Relaxed surfaces of La2Ru3Ge5 (Ibam)

Miller indices refer to the conventional cell with roughly a = 10.1 Å, b = 12.6 Å, c = 6.0 Å. A slab's termination, or an adsorbate's site, needn't be the most stable one. Unless it was free, the lattice is the bulk crystal's, which may come from another functional.

A (010) slab (20 Ge, 8 La and 12 Ru atoms), relaxed in RPBE:
40
Lattice="5.9905 0 0 0 10.1511 0 0 0 29.3457" pbc="T T F"
Ge 1.498 0 8.354
Ge 4.493 0 8.354
Ru 0 1.39 9.62
Ru 2.995 8.761 9.62
La 2.995 2.631 9.905
La 0 7.52 9.905
Ge 0 3.762 10.287
Ge 2.995 6.39 10.287
Ge 1.498 0 11.264
Ge 4.493 0 11.264
Ru 1.498 5.076 11.697
Ru 4.493 5.076 11.697
Ge 2.995 3.377 12.861
Ge 0 6.774 12.861
La 0 2.321 13.109
La 2.995 7.83 13.109
Ru 2.995 0.936 13.184
Ru 0 9.216 13.184
Ge 1.498 5.076 14.362
Ge 4.493 5.076 14.362
Ge 1.498 0 14.984
Ge 4.493 0 14.984
La 2.995 2.754 16.237
Ru 0 4.14 16.162
Ru 2.995 6.011 16.162
La 0 7.397 16.237
Ge 0 1.698 16.485
Ge 2.995 8.453 16.485
Ru 1.498 0 17.649
Ru 4.493 0 17.649
Ge 1.498 5.076 18.082
Ge 4.493 5.076 18.082
Ge 2.995 1.314 19.059
Ge 0 8.837 19.059
La 0 2.445 19.441
La 2.995 7.706 19.441
Ru 2.995 3.686 19.725
Ru 0 6.465 19.725
Ge 1.498 5.076 20.991
Ge 4.493 5.076 20.991

A (010) slab with CO added as an adsorbate (1 C, 20 Ge, 8 La, 1 O and 12 Ru atoms), relaxed in RPBE with the first 32 atoms held:
42
Lattice="5.9905 0 0 0 10.1511 0 0 0 29.3457" pbc="T T F"
Ge 1.498 0 7.104
Ge 4.493 0 7.104
Ru 0 1.39 8.37
Ru 2.995 8.761 8.37
La 2.995 2.631 8.655
La 0 7.52 8.655
Ge 0 3.762 9.037
Ge 2.995 6.39 9.037
Ge 1.498 0 10.014
Ge 4.493 0 10.014
Ru 1.498 5.076 10.447
Ru 4.493 5.076 10.447
Ge 2.995 3.377 11.611
Ge 0 6.774 11.611
Ru 2.995 0.936 11.934
La 0 2.321 11.859
La 2.995 7.83 11.859
Ru 0 9.216 11.934
Ge 1.498 5.076 13.112
Ge 4.493 5.076 13.112
Ge 1.498 0 13.734
Ge 4.493 0 13.734
Ru 0 4.14 14.912
Ru 2.995 6.011 14.912
La 2.995 2.754 14.987
La 0 7.397 14.987
Ge 0 1.698 15.235
Ge 2.995 8.453 15.235
Ru 1.498 0 16.399
Ru 4.493 0 16.399
Ge 1.498 5.076 16.832
Ge 4.493 5.076 16.832
Ge 2.935 1.4 17.807
Ge 0.04 8.8 17.752
La 5.908 2.331 18.189
La 3.152 7.677 18.24
Ru 2.682 3.784 18.544
Ru 0.199 6.434 18.637
Ge 4.561 4.825 19.634
C 1.098 7.2 20.062
Ge 1.102 4.381 20.364
O 1.803 7.801 20.819

A (010) slab with CO added as an adsorbate (1 C, 20 Ge, 8 La, 1 O and 12 Ru atoms), relaxed in RPBE with the first 32 atoms held:
42
Lattice="5.9905 0 0 0 10.1511 0 0 0 29.3457" pbc="T T F"
Ge 1.498 0 7.104
Ge 4.493 0 7.104
Ru 0 1.39 8.37
Ru 2.995 8.761 8.37
La 2.995 2.631 8.655
La 0 7.52 8.655
Ge 0 3.762 9.037
Ge 2.995 6.39 9.037
Ge 1.498 0 10.014
Ge 4.493 0 10.014
Ru 1.498 5.076 10.447
Ru 4.493 5.076 10.447
Ge 2.995 3.377 11.611
Ge 0 6.774 11.611
Ru 2.995 0.936 11.934
La 0 2.321 11.859
La 2.995 7.83 11.859
Ru 0 9.216 11.934
Ge 1.498 5.076 13.112
Ge 4.493 5.076 13.112
Ge 1.498 0 13.734
Ge 4.493 0 13.734
Ru 0 4.14 14.912
Ru 2.995 6.011 14.912
La 2.995 2.754 14.987
La 0 7.397 14.987
Ge 0 1.698 15.235
Ge 2.995 8.453 15.235
Ru 1.498 0 16.399
Ru 4.493 0 16.399
Ge 1.498 5.076 16.832
Ge 4.493 5.076 16.832
Ge 3.022 1.402 17.817
Ge 5.94 8.781 17.784
La 0.03 2.38 18.213
La 2.865 7.731 18.282
Ru 3.259 3.79 18.529
Ru 5.755 6.407 18.567
Ge 1.404 4.851 19.623
C 4.627 6.648 20.123
Ge 4.853 4.493 20.422
O 3.844 7.409 20.691

A (010) slab (20 Ge, 8 La and 12 Ru atoms), relaxed in RPBE with the first 32 atoms held:
40
Lattice="5.9905 0 0 0 10.1511 0 0 0 29.3457" pbc="T T F"
Ge 1.498 0 7.104
Ge 4.493 0 7.104
Ru 0 1.39 8.37
Ru 2.995 8.761 8.37
La 2.995 2.631 8.655
La 0 7.52 8.655
Ge 0 3.762 9.037
Ge 2.995 6.39 9.037
Ge 1.498 0 10.014
Ge 4.493 0 10.014
Ru 1.498 5.076 10.447
Ru 4.493 5.076 10.447
Ge 2.995 3.377 11.611
Ge 0 6.774 11.611
Ru 2.995 0.936 11.934
La 0 2.321 11.859
La 2.995 7.83 11.859
Ru 0 9.216 11.934
Ge 1.498 5.076 13.112
Ge 4.493 5.076 13.112
Ge 1.498 0 13.734
Ge 4.493 0 13.734
Ru 0 4.14 14.912
Ru 2.995 6.011 14.912
La 2.995 2.754 14.987
La 0 7.397 14.987
Ge 0 1.698 15.235
Ge 2.995 8.453 15.235
Ru 1.498 0 16.399
Ru 4.493 0 16.399
Ge 1.498 5.076 16.832
Ge 4.493 5.076 16.832
Ge 2.995 1.366 17.804
Ge 0.001 8.834 17.801
La 0 2.398 18.201
La 2.995 7.616 18.227
Ru 0.007 6.458 18.419
Ru 2.994 3.762 18.49
Ge 1.308 4.894 19.83
Ge 4.685 4.896 19.821
